Relaxed structures from a DFT study of F at the Σ13 (431)[-111] symmetric tilt grain boundary in bcc Mo

They can include metastable forms and reference structures, such as a clean host or a free molecule. Learned potentials proposed many of the starting structures, and made any amorphous part.

A periodic cell (FMo159), relaxed in r2SCAN with the first 24 atoms held:
160
Lattice="10.9146 0 0 -4.5478 9.2756 0 0 0 25.2111" pbc="T T T"
Mo 1.447 1.663 0.618
Mo 4.175 1.663 0.618
Mo 6.904 1.663 0.618
Mo 9.633 1.663 0.618
Mo -2.049 4.208 0.898
Mo 0.68 4.208 0.898
Mo 3.409 4.208 0.898
Mo 6.138 4.208 0.898
Mo -2.865 6.838 1.715
Mo -0.137 6.838 1.715
Mo 2.592 6.838 1.715
Mo 5.321 6.838 1.715
Mo -0.591 2.2 23.496
Mo 2.138 2.2 23.496
Mo 4.866 2.2 23.496
Mo 7.595 2.2 23.496
Mo -4.323 8.845 24.313
Mo -1.594 8.845 24.313
Mo 1.135 8.845 24.313
Mo 3.864 8.845 24.313
Mo -0.827 6.301 24.593
Mo 1.902 6.301 24.593
Mo 4.63 6.301 24.593
Mo 7.359 6.301 24.593
Mo -3.881 9.248 2.337
Mo -1.153 9.247 2.334
Mo 1.573 9.249 2.336
Mo 4.303 9.25 2.334
Mo -0.247 2.524 2.948
Mo 2.48 2.524 2.946
Mo 5.21 2.525 2.947
Mo 7.937 2.527 2.945
Mo -1.103 4.985 3.459
Mo 1.623 4.987 3.463
Mo 4.356 4.984 3.461
Mo 7.083 4.987 3.458
Mo -2.027 7.49 4.17
Mo 0.695 7.492 4.17
Mo 3.425 7.494 4.158
Mo 6.155 7.492 4.16
Mo 1.613 0.722 4.785
Mo 4.339 0.722 4.786
Mo 7.064 0.722 4.789
Mo 9.792 0.73 4.787
Mo 0.693 3.226 5.388
Mo 3.421 3.221 5.385
Mo 6.155 3.221 5.387
Mo 8.881 3.235 5.38
Mo -0.178 5.721 5.988
Mo 2.546 5.713 5.962
Mo 5.278 5.715 5.969
Mo 8.005 5.72 5.973
Mo -3.842 8.238 6.646
Mo 1.612 8.24 6.649
Mo 4.349 8.241 6.629
Mo -1.113 8.234 6.654
Mo -0.17 1.455 7.243
Mo 2.567 1.437 7.259
Mo 5.28 1.438 7.258
Mo 8.007 1.437 7.266
Mo 4.38 3.937 7.833
Mo 7.099 3.948 7.835
Mo -1.089 3.954 7.843
Mo 1.655 3.95 7.851
Mo 3.458 6.485 8.377
Mo 6.194 6.464 8.435
Mo -1.994 6.471 8.455
Mo 0.731 6.467 8.461
Mo -0.168 8.93 9.216
Mo -2.932 8.966 9.173
Mo 2.533 8.979 9.2
Mo 5.254 8.971 9.172
Mo 0.766 2.146 9.688
Mo 3.494 2.125 9.697
Mo 6.224 2.132 9.7
Mo 8.963 2.168 9.689
Mo 2.588 4.7 10.203
Mo 5.304 4.703 10.243
Mo -0.163 4.729 10.262
Mo 8.033 4.716 10.262
Mo 4.227 7.156 10.791
Mo -1.187 7.103 10.873
Mo 6.988 7.123 10.875
F 2.22 6.512 11.261
Mo -0.152 0.485 11.764
Mo 2.575 0.477 11.81
Mo 8.036 0.548 11.841
Mo 5.335 0.519 11.926
Mo -0.968 3.038 11.989
Mo 1.757 3.048 11.994
Mo 4.484 3.027 12
Mo 7.206 3.058 11.986
Mo 1.967 7.457 13.123
Mo -3.355 7.556 13.226
Mo 4.818 7.553 13.165
Mo -0.674 7.524 13.262
Mo 0.108 4.968 13.608
Mo 5.598 5.02 13.565
Mo 8.318 5.016 13.552
Mo 2.87 4.96 13.652
Mo 0.992 2.378 14.301
Mo 3.726 2.389 14.313
Mo 6.452 2.394 14.293
Mo 9.175 2.377 14.296
Mo 2.853 9.221 14.818
Mo -2.573 9.27 14.925
Mo 0.162 9.26 14.905
Mo 5.604 9.258 14.883
Mo 1.102 6.734 15.526
Mo 3.803 6.733 15.517
Mo 6.538 6.726 15.547
Mo -1.642 6.723 15.574
Mo -0.761 4.248 16.076
Mo 1.969 4.248 16.082
Mo 4.71 4.254 16.081
Mo 7.425 4.254 16.068
Mo 5.633 1.745 16.745
Mo 8.346 1.749 16.744
Mo 0.156 1.749 16.757
Mo 2.893 1.75 16.759
Mo 4.702 8.54 17.349
Mo -3.478 8.537 17.372
Mo -0.737 8.531 17.376
Mo 1.987 8.532 17.354
Mo -2.544 6.029 17.983
Mo 0.188 6.027 17.987
Mo 2.913 6.034 17.973
Mo 5.64 6.035 17.974
Mo -1.656 3.54 18.573
Mo 1.075 3.542 18.579
Mo 3.808 3.542 18.575
Mo 6.535 3.542 18.575
Mo 2.014 1.037 19.239
Mo 4.745 1.037 19.236
Mo 7.471 1.037 19.234
Mo 10.196 1.035 19.235
Mo -1.651 7.833 19.832
Mo 1.081 7.832 19.828
Mo 3.807 7.832 19.826
Mo 6.531 7.832 19.826
Mo -0.723 5.331 20.434
Mo 2.008 5.33 20.436
Mo 4.733 5.33 20.431
Mo 7.461 5.331 20.433
Mo 0.2 2.829 21.048
Mo 2.93 2.828 21.05
Mo 5.658 2.828 21.049
Mo 8.387 2.828 21.046
Mo 1.131 0.327 21.755
Mo 3.862 0.327 21.755
Mo 6.589 0.327 21.753
Mo 9.318 0.327 21.754
Mo -2.557 7.147 22.264
Mo 0.172 7.146 22.264
Mo 2.901 7.146 22.263
Mo 5.63 7.147 22.264
Mo -1.632 4.602 22.881
Mo 1.099 4.602 22.88
Mo 3.829 4.602 22.88
Mo 6.555 4.602 22.877

A periodic cell (FMo160), relaxed in r2SCAN with the first 24 atoms held:
161
Lattice="10.9146 0 0 -4.5478 9.2756 0 0 0 25.2111" pbc="T T T"
Mo 1.447 1.663 0.618
Mo 4.175 1.663 0.618
Mo 6.904 1.663 0.618
Mo 9.633 1.663 0.618
Mo -2.049 4.208 0.898
Mo 0.68 4.208 0.898
Mo 3.409 4.208 0.898
Mo 6.138 4.208 0.898
Mo -2.865 6.838 1.715
Mo -0.137 6.838 1.715
Mo 2.592 6.838 1.715
Mo 5.321 6.838 1.715
Mo -0.591 2.2 23.496
Mo 2.138 2.2 23.496
Mo 4.866 2.2 23.496
Mo 7.595 2.2 23.496
Mo -4.323 8.845 24.313
Mo -1.594 8.845 24.313
Mo 1.135 8.845 24.313
Mo 3.864 8.845 24.313
Mo -0.827 6.301 24.593
Mo 1.902 6.301 24.593
Mo 4.63 6.301 24.593
Mo 7.359 6.301 24.593
Mo -3.894 9.245 2.324
Mo -1.166 9.245 2.323
Mo 1.563 9.245 2.323
Mo 4.292 9.245 2.324
Mo -0.266 2.524 2.936
Mo 2.463 2.523 2.933
Mo 5.191 2.523 2.936
Mo 7.921 2.522 2.936
Mo -1.125 4.983 3.449
Mo 1.605 4.982 3.447
Mo 4.334 4.982 3.449
Mo 7.063 4.982 3.449
Mo 0.673 7.487 4.147
Mo 3.403 7.487 4.148
Mo -2.056 7.487 4.153
Mo 6.133 7.487 4.15
Mo 1.579 0.718 4.762
Mo 4.308 0.719 4.762
Mo 7.037 0.718 4.763
Mo 9.766 0.716 4.764
Mo 0.653 3.22 5.361
Mo 3.386 3.221 5.363
Mo 6.118 3.222 5.362
Mo 8.842 3.221 5.366
Mo -0.224 5.708 5.956
Mo 2.507 5.711 5.955
Mo 5.238 5.71 5.955
Mo 7.964 5.708 5.958
Mo -3.888 8.225 6.625
Mo -1.161 8.226 6.62
Mo 1.57 8.227 6.619
Mo 4.303 8.227 6.62
Mo -0.219 1.438 7.22
Mo 2.506 1.438 7.212
Mo 5.238 1.437 7.215
Mo 7.969 1.439 7.219
Mo -1.141 3.942 7.829
Mo 1.593 3.939 7.814
Mo 4.329 3.934 7.8
Mo 7.047 3.939 7.822
Mo 3.406 6.448 8.415
Mo 6.138 6.442 8.425
Mo -2.061 6.455 8.424
Mo 0.668 6.453 8.417
Mo -2.989 8.949 9.137
Mo 5.199 8.947 9.141
Mo -0.275 8.962 9.121
Mo 2.469 8.962 9.118
Mo 3.431 2.135 9.645
Mo 0.702 2.121 9.653
Mo 6.157 2.134 9.656
Mo 8.887 2.122 9.662
Mo -0.251 4.676 10.208
Mo 2.561 4.658 10.157
Mo 5.243 4.686 10.266
Mo 7.963 4.675 10.271
Mo 4.235 7.133 10.841
Mo 1.47 7.214 10.809
Mo -1.255 7.086 10.871
Mo 6.955 7.087 10.88
Mo 5.206 0.432 11.681
Mo 7.94 0.434 11.714
Mo 10.67 0.433 11.718
Mo 2.483 0.459 11.726
Mo 1.718 2.905 11.986
Mo -1.008 2.977 11.984
Mo 4.449 2.978 11.989
Mo 7.178 2.979 11.997
F 1.801 5.372 12.074
Mo -3.284 7.59 13.228
Mo -0.555 7.583 13.217
Mo 4.906 7.574 13.215
Mo 2.211 7.645 13.251
Mo 5.634 5.026 13.546
Mo 8.396 5.038 13.547
Mo 0.074 4.962 13.643
Mo 3.048 4.994 13.767
Mo 1.02 2.391 14.336
Mo 3.761 2.406 14.341
Mo 6.483 2.423 14.332
Mo 9.196 2.382 14.325
Mo 2.054 0.001 14.942
Mo 4.784 0.004 14.937
Mo 2.956 9.271 14.929
Mo 5.687 9.273 14.941
Mo 1.14 6.742 15.568
Mo 3.886 6.73 15.584
Mo 6.61 6.734 15.566
Mo -1.587 6.753 15.582
Mo -0.724 4.271 16.08
Mo 2.018 4.27 16.107
Mo 4.774 4.255 16.142
Mo 7.471 4.275 16.083
Mo 0.211 1.768 16.78
Mo 2.942 1.766 16.783
Mo 5.68 1.766 16.78
Mo 8.402 1.777 16.789
Mo -3.423 8.549 17.398
Mo -0.692 8.549 17.395
Mo 2.037 8.543 17.399
Mo 4.765 8.554 17.398
Mo -2.496 6.045 18
Mo 0.229 6.044 18.004
Mo 2.96 6.045 18.006
Mo 5.695 6.046 18.006
Mo -1.617 3.554 18.591
Mo 1.111 3.555 18.596
Mo 3.845 3.554 18.597
Mo 6.58 3.555 18.605
Mo 2.049 1.047 19.256
Mo 4.779 1.046 19.256
Mo 7.505 1.047 19.259
Mo 10.234 1.044 19.256
Mo -1.62 7.839 19.846
Mo 1.11 7.84 19.85
Mo 6.569 7.84 19.849
Mo 3.839 7.839 19.851
Mo -0.696 5.339 20.45
Mo 2.033 5.337 20.452
Mo 4.761 5.337 20.451
Mo 7.492 5.336 20.451
Mo 0.222 2.836 21.058
Mo 2.951 2.833 21.065
Mo 5.679 2.834 21.062
Mo 8.411 2.833 21.061
Mo 1.149 0.331 21.764
Mo 3.879 0.332 21.764
Mo 6.607 0.332 21.764
Mo 9.336 0.332 21.765
Mo 0.187 7.149 22.274
Mo 2.916 7.15 22.275
Mo 5.646 7.149 22.276
Mo -2.54 7.151 22.277
Mo -1.617 4.602 22.892
Mo 1.111 4.601 22.89
Mo 3.84 4.601 22.891
Mo 6.569 4.601 22.89

A periodic cell (FMo160), relaxed in r2SCAN with the first 24 atoms held:
161
Lattice="10.9146 0 0 -4.5478 9.2756 0 0 0 25.2111" pbc="T T T"
Mo 1.447 1.663 0.618
Mo 4.175 1.663 0.618
Mo 6.904 1.663 0.618
Mo 9.633 1.663 0.618
Mo -2.049 4.208 0.898
Mo 0.68 4.208 0.898
Mo 3.409 4.208 0.898
Mo 6.138 4.208 0.898
Mo -2.865 6.838 1.715
Mo -0.137 6.838 1.715
Mo 2.592 6.838 1.715
Mo 5.321 6.838 1.715
Mo -0.591 2.2 23.496
Mo 2.138 2.2 23.496
Mo 4.866 2.2 23.496
Mo 7.595 2.2 23.496
Mo -4.323 8.845 24.313
Mo -1.594 8.845 24.313
Mo 1.135 8.845 24.313
Mo 3.864 8.845 24.313
Mo -0.827 6.301 24.593
Mo 1.902 6.301 24.593
Mo 4.63 6.301 24.593
Mo 7.359 6.301 24.593
Mo -3.891 9.244 2.323
Mo -1.164 9.244 2.324
Mo 1.567 9.243 2.326
Mo 4.295 9.245 2.326
Mo -0.262 2.52 2.936
Mo 2.467 2.52 2.936
Mo 5.197 2.518 2.939
Mo 7.923 2.518 2.938
Mo 7.068 4.977 3.45
Mo -1.118 4.978 3.452
Mo 1.611 4.978 3.452
Mo 4.338 4.975 3.451
Mo -2.051 7.482 4.152
Mo 0.681 7.482 4.15
Mo 3.406 7.48 4.153
Mo 6.131 7.479 4.151
Mo 1.588 0.71 4.769
Mo 4.316 0.71 4.766
Mo 7.046 0.709 4.77
Mo 9.771 0.709 4.768
Mo 0.668 3.212 5.368
Mo 3.393 3.212 5.371
Mo 6.122 3.21 5.369
Mo 8.854 3.211 5.367
Mo -0.21 5.699 5.96
Mo 2.519 5.705 5.962
Mo 5.245 5.698 5.957
Mo 7.973 5.698 5.953
Mo -3.877 8.209 6.617
Mo -1.135 8.213 6.617
Mo 1.581 8.219 6.633
Mo 4.308 8.217 6.634
Mo -0.205 1.429 7.223
Mo 2.527 1.426 7.222
Mo 5.25 1.421 7.223
Mo 7.981 1.427 7.225
Mo -1.128 3.93 7.813
Mo 1.6 3.931 7.822
Mo 4.332 3.917 7.824
Mo 7.065 3.915 7.821
Mo -2.043 6.432 8.42
Mo 0.684 6.44 8.435
Mo 3.41 6.425 8.428
Mo 6.136 6.422 8.412
Mo -2.939 8.881 9.03
Mo 2.479 8.939 9.141
Mo 5.196 8.912 9.132
Mo -0.242 8.953 9.16
Mo 0.692 2.166 9.608
Mo 6.195 2.124 9.664
Mo 8.937 2.093 9.683
Mo 3.48 2.154 9.659
Mo 5.281 4.684 10.248
Mo 8.005 4.656 10.246
Mo -0.199 4.691 10.26
Mo 2.555 4.697 10.253
Mo 6.908 6.993 10.859
Mo -1.281 7.082 10.852
Mo 1.477 7.094 10.881
Mo 4.206 7.088 10.883
F 1.324 0.561 10.953
Mo 7.988 0.441 11.738
Mo 5.322 0.474 11.769
Mo -0.972 3.029 12.007
Mo 7.215 2.999 11.988
Mo 1.786 3.102 12.022
Mo 4.516 3.066 11.99
Mo 10.518 0.44 12.195
Mo 2.87 0.608 12.446
Mo -3.339 7.5 13.21
Mo -0.61 7.562 13.215
Mo 2.142 7.587 13.224
Mo 4.848 7.552 13.26
Mo 2.895 5.035 13.54
Mo 8.375 5.027 13.545
Mo 0.181 5.049 13.566
Mo 5.631 5.009 13.564
Mo 1.031 2.446 14.338
Mo 3.774 2.435 14.327
Mo 6.495 2.425 14.329
Mo 9.227 2.418 14.33
Mo 2.004 0.006 14.937
Mo 4.769 0.01 14.937
Mo 7.481 0.016 14.932
Mo 10.213 0.002 14.971
Mo -1.6 6.744 15.567
Mo 1.134 6.746 15.56
Mo 3.857 6.746 15.583
Mo 6.59 6.734 15.568
Mo -0.731 4.282 16.089
Mo 2.004 4.28 16.085
Mo 4.729 4.285 16.092
Mo 7.462 4.276 16.089
Mo 0.198 1.777 16.788
Mo 2.93 1.775 16.774
Mo 5.658 1.778 16.773
Mo 8.384 1.772 16.778
Mo 4.746 8.549 17.403
Mo -3.437 8.552 17.397
Mo -0.707 8.556 17.382
Mo 2.022 8.555 17.394
Mo 2.94 6.049 18
Mo 5.675 6.044 17.998
Mo -2.509 6.05 17.999
Mo 0.216 6.052 17.993
Mo -1.625 3.562 18.591
Mo 1.104 3.561 18.587
Mo 3.832 3.561 18.589
Mo 6.563 3.56 18.59
Mo 2.041 1.053 19.256
Mo 4.766 1.053 19.251
Mo 7.493 1.054 19.253
Mo 10.222 1.056 19.256
Mo -1.625 7.843 19.846
Mo 1.099 7.845 19.843
Mo 3.83 7.843 19.843
Mo 6.562 7.845 19.844
Mo -0.703 5.34 20.447
Mo 2.024 5.34 20.448
Mo 4.754 5.341 20.448
Mo 7.482 5.341 20.448
Mo 0.214 2.838 21.061
Mo 2.944 2.838 21.059
Mo 5.672 2.838 21.058
Mo 8.4 2.839 21.061
Mo 1.145 0.334 21.762
Mo 3.874 0.334 21.763
Mo 6.602 0.332 21.762
Mo 9.331 0.332 21.764
Mo -2.546 7.151 22.273
Mo 0.183 7.152 22.275
Mo 2.91 7.152 22.274
Mo 5.64 7.151 22.275
Mo -1.623 4.605 22.889
Mo 1.107 4.604 22.888
Mo 3.835 4.604 22.888
Mo 6.564 4.603 22.89

A slab (FMo160), relaxed in r2SCAN with the first 24 atoms held:
161
Lattice="10.9146 0 0 -4.5478 9.2756 0 0 0 36.94" pbc="T T F"
Mo -0.585 2.224 16.757
Mo 2.144 2.224 16.757
Mo 4.873 2.224 16.757
Mo 7.601 2.224 16.757
Mo -4.319 8.871 17.565
Mo -1.59 8.871 17.565
Mo 1.139 8.871 17.565
Mo 3.868 8.871 17.565
Mo -0.819 6.332 17.856
Mo 1.911 6.332 17.856
Mo 4.639 6.332 17.856
Mo 7.368 6.332 17.856
Mo 1.452 1.682 19.084
Mo 4.18 1.682 19.084
Mo 6.909 1.682 19.084
Mo 9.638 1.682 19.084
Mo -2.052 4.222 19.363
Mo 0.677 4.222 19.363
Mo 3.405 4.222 19.363
Mo 6.134 4.222 19.363
Mo -2.862 6.845 20.187
Mo -0.134 6.845 20.187
Mo 2.595 6.845 20.187
Mo 5.324 6.845 20.187
Mo -3.418 7.454 6.494
Mo -0.689 7.454 6.494
Mo 2.039 7.454 6.494
Mo 4.768 7.454 6.494
Mo 0.184 5.035 7.016
Mo 2.912 5.035 7.017
Mo 5.641 5.035 7.016
Mo 8.37 5.035 7.016
Mo 1.145 2.533 7.617
Mo 3.874 2.533 7.617
Mo 6.603 2.533 7.617
Mo 9.331 2.533 7.617
Mo 2.037 0.058 8.109
Mo 4.766 0.058 8.109
Mo 7.495 0.058 8.109
Mo 10.223 0.058 8.109
Mo -1.563 6.819 8.769
Mo 1.165 6.819 8.769
Mo 3.894 6.819 8.769
Mo 6.623 6.819 8.769
Mo -0.676 4.316 9.371
Mo 2.052 4.316 9.371
Mo 4.781 4.316 9.371
Mo 7.51 4.316 9.371
Mo 0.267 1.817 9.998
Mo 2.995 1.817 9.998
Mo 5.724 1.817 9.998
Mo 8.453 1.817 9.998
Mo -3.392 8.614 10.601
Mo -0.663 8.614 10.601
Mo 2.066 8.614 10.601
Mo 4.794 8.614 10.601
Mo -2.489 6.101 11.256
Mo 0.239 6.101 11.256
Mo 2.968 6.101 11.256
Mo 5.697 6.101 11.256
Mo -1.595 3.591 11.849
Mo 1.134 3.591 11.849
Mo 3.863 3.591 11.849
Mo 6.591 3.591 11.849
Mo 2.066 1.087 12.498
Mo 4.794 1.087 12.498
Mo 7.523 1.087 12.498
Mo 10.252 1.087 12.498
Mo -1.611 7.889 13.09
Mo 1.118 7.889 13.09
Mo 3.846 7.889 13.089
Mo 6.575 7.889 13.09
Mo -0.672 5.382 13.7
Mo 2.056 5.382 13.7
Mo 4.785 5.382 13.7
Mo 7.514 5.382 13.7
Mo 0.238 2.876 14.311
Mo 2.967 2.876 14.311
Mo 5.695 2.876 14.311
Mo 8.424 2.876 14.312
Mo 1.165 0.371 15.007
Mo 3.894 0.371 15.008
Mo 6.622 0.371 15.007
Mo 9.351 0.371 15.007
Mo -2.528 7.184 15.521
Mo 0.201 7.184 15.522
Mo 2.929 7.184 15.521
Mo 5.658 7.184 15.521
Mo -1.608 4.632 16.148
Mo 1.121 4.632 16.149
Mo 3.849 4.633 16.148
Mo 6.578 4.633 16.148
Mo -3.89 9.256 20.793
Mo -1.161 9.256 20.794
Mo 1.569 9.256 20.796
Mo 4.298 9.254 20.79
Mo -0.263 2.532 21.416
Mo 2.465 2.532 21.416
Mo 5.193 2.533 21.415
Mo 7.923 2.533 21.415
Mo -1.117 4.991 21.93
Mo 1.612 4.992 21.933
Mo 4.341 4.991 21.932
Mo 7.069 4.992 21.93
Mo -2.045 7.496 22.629
Mo 0.682 7.494 22.628
Mo 3.413 7.496 22.63
Mo 6.141 7.496 22.628
Mo 1.59 0.727 23.239
Mo 4.318 0.726 23.237
Mo 7.044 0.724 23.231
Mo 9.774 0.729 23.239
Mo 0.652 3.235 23.849
Mo 3.38 3.232 23.849
Mo 6.109 3.232 23.849
Mo 8.838 3.232 23.848
Mo -0.22 5.706 24.442
Mo 2.508 5.704 24.441
Mo 5.234 5.705 24.441
Mo 7.965 5.705 24.441
Mo -3.882 8.21 25.091
Mo -1.153 8.211 25.091
Mo 1.579 8.211 25.093
Mo 4.307 8.21 25.089
Mo -0.222 1.444 25.68
Mo 2.499 1.445 25.684
Mo 5.231 1.446 25.686
Mo 7.964 1.446 25.691
Mo -1.133 3.956 26.336
Mo 1.596 3.955 26.341
Mo 4.326 3.958 26.338
Mo 7.047 3.961 26.334
Mo -2.022 6.436 26.94
Mo 0.712 6.437 26.938
Mo 3.439 6.438 26.947
Mo 6.168 6.436 26.945
Mo -2.964 8.936 27.567
Mo -0.236 8.931 27.565
Mo 2.487 8.93 27.568
Mo 5.22 8.937 27.572
Mo 8.845 2.154 28.131
Mo 0.676 2.164 28.189
Mo 3.421 2.159 28.164
Mo 6.148 2.16 28.17
Mo -0.277 4.651 28.81
Mo 2.464 4.658 28.84
Mo 5.192 4.663 28.835
Mo 7.945 4.653 28.83
Mo -1.144 7.139 29.314
Mo 1.58 7.142 29.322
Mo 4.305 7.146 29.32
Mo 7.048 7.139 29.315
Mo 2.444 0.384 29.913
Mo 5.169 0.387 29.918
Mo 7.915 0.405 29.918
Mo 10.619 0.394 29.888
Mo 4.268 2.793 30.445
Mo -1.195 2.846 30.547
Mo 1.605 2.796 30.507
Mo 7.112 2.802 30.462
F 0.231 3.185 32.04

A slab (FMo160), relaxed in r2SCAN with the first 24 atoms held:
161
Lattice="10.9146 0 0 -4.5478 9.2756 0 0 0 36.94" pbc="T T F"
Mo -0.585 2.224 16.757
Mo 2.144 2.224 16.757
Mo 4.873 2.224 16.757
Mo 7.601 2.224 16.757
Mo -4.319 8.871 17.565
Mo -1.59 8.871 17.565
Mo 1.139 8.871 17.565
Mo 3.868 8.871 17.565
Mo -0.819 6.332 17.856
Mo 1.911 6.332 17.856
Mo 4.639 6.332 17.856
Mo 7.368 6.332 17.856
Mo 1.452 1.682 19.084
Mo 4.18 1.682 19.084
Mo 6.909 1.682 19.084
Mo 9.638 1.682 19.084
Mo -2.052 4.222 19.363
Mo 0.677 4.222 19.363
Mo 3.405 4.222 19.363
Mo 6.134 4.222 19.363
Mo -2.862 6.845 20.187
Mo -0.134 6.845 20.187
Mo 2.595 6.845 20.187
Mo 5.324 6.845 20.187
Mo -3.422 7.448 6.494
Mo -0.693 7.448 6.494
Mo 2.035 7.448 6.494
Mo 4.764 7.448 6.494
Mo 0.18 5.029 7.017
Mo 2.909 5.029 7.017
Mo 5.637 5.029 7.017
Mo 8.366 5.029 7.017
Mo 1.141 2.527 7.618
Mo 3.87 2.527 7.618
Mo 6.599 2.527 7.618
Mo 9.327 2.527 7.618
Mo 2.034 0.052 8.109
Mo 4.762 0.052 8.109
Mo 7.491 0.052 8.109
Mo 10.219 0.052 8.109
Mo -1.567 6.813 8.769
Mo 1.161 6.813 8.769
Mo 3.89 6.813 8.769
Mo 6.619 6.813 8.769
Mo -0.68 4.311 9.372
Mo 2.049 4.311 9.372
Mo 4.778 4.311 9.372
Mo 7.506 4.311 9.372
Mo 0.263 1.812 9.998
Mo 2.992 1.812 9.998
Mo 5.721 1.812 9.998
Mo 8.449 1.812 9.998
Mo -3.395 8.61 10.601
Mo -0.666 8.61 10.602
Mo 2.063 8.61 10.602
Mo 4.791 8.61 10.602
Mo -2.492 6.097 11.256
Mo 0.236 6.097 11.256
Mo 2.965 6.097 11.256
Mo 5.694 6.097 11.256
Mo -1.598 3.587 11.849
Mo 1.131 3.587 11.849
Mo 3.86 3.587 11.849
Mo 6.588 3.587 11.849
Mo 2.063 1.083 12.498
Mo 4.792 1.083 12.498
Mo 7.52 1.083 12.498
Mo 10.249 1.083 12.498
Mo -1.614 7.886 13.09
Mo 1.115 7.886 13.09
Mo 3.844 7.886 13.09
Mo 6.572 7.886 13.09
Mo -0.674 5.38 13.701
Mo 2.054 5.38 13.7
Mo 4.783 5.38 13.7
Mo 7.512 5.38 13.7
Mo 0.237 2.874 14.312
Mo 2.965 2.874 14.312
Mo 5.694 2.874 14.311
Mo 8.423 2.874 14.311
Mo 1.164 0.369 15.008
Mo 3.892 0.369 15.007
Mo 6.621 0.369 15.008
Mo 9.35 0.369 15.008
Mo -2.529 7.183 15.521
Mo 0.199 7.183 15.522
Mo 2.928 7.182 15.521
Mo 5.657 7.182 15.521
Mo -1.609 4.632 16.148
Mo 1.12 4.632 16.149
Mo 3.848 4.632 16.149
Mo 6.577 4.631 16.148
Mo -3.889 9.255 20.793
Mo -1.16 9.255 20.793
Mo 1.568 9.255 20.792
Mo 4.297 9.255 20.793
Mo -0.262 2.532 21.416
Mo 2.467 2.531 21.416
Mo 5.196 2.531 21.416
Mo 7.924 2.532 21.416
Mo -1.115 4.991 21.929
Mo 1.615 4.992 21.931
Mo 4.343 4.99 21.929
Mo 7.071 4.991 21.931
Mo -2.043 7.498 22.629
Mo 0.684 7.496 22.631
Mo 3.414 7.499 22.632
Mo 6.142 7.496 22.63
Mo 1.593 0.727 23.238
Mo 4.323 0.726 23.24
Mo 7.048 0.727 23.238
Mo 9.777 0.727 23.24
Mo 0.653 3.234 23.847
Mo 3.384 3.232 23.849
Mo 6.112 3.23 23.847
Mo 8.839 3.232 23.849
Mo -0.217 5.71 24.441
Mo 2.512 5.705 24.439
Mo 5.241 5.705 24.438
Mo 7.971 5.703 24.438
Mo -3.877 8.21 25.089
Mo -1.149 8.21 25.093
Mo 1.579 8.209 25.098
Mo 4.306 8.211 25.093
Mo -0.225 1.445 25.679
Mo 2.503 1.442 25.68
Mo 5.236 1.437 25.689
Mo 7.958 1.441 25.687
Mo 4.332 3.949 26.331
Mo -1.128 3.956 26.338
Mo 1.598 3.958 26.33
Mo 7.058 3.959 26.333
Mo -2.014 6.44 26.944
Mo 0.719 6.43 26.948
Mo 3.442 6.431 26.935
Mo 6.172 6.434 26.932
Mo -2.963 8.939 27.564
Mo -0.223 8.936 27.586
Mo 2.503 8.929 27.591
Mo 5.23 8.938 27.563
Mo 6.167 2.144 28.188
Mo 0.705 2.163 28.168
Mo 3.422 2.166 28.153
Mo 8.894 2.161 28.161
Mo -0.245 4.677 28.827
Mo 2.486 4.688 28.824
Mo 5.219 4.663 28.819
Mo 7.945 4.663 28.828
Mo -1.164 7.146 29.308
Mo 1.616 7.106 29.344
Mo 4.374 7.105 29.296
Mo 7.049 7.15 29.324
Mo 2.475 0.369 29.922
Mo 10.601 0.381 29.928
Mo 7.968 0.331 29.965
Mo 5.104 0.438 29.973
Mo -1.171 2.802 30.441
Mo 1.57 2.786 30.433
Mo 4.3 2.811 30.45
Mo 7.051 2.82 30.434
F 1.872 8.549 31.185
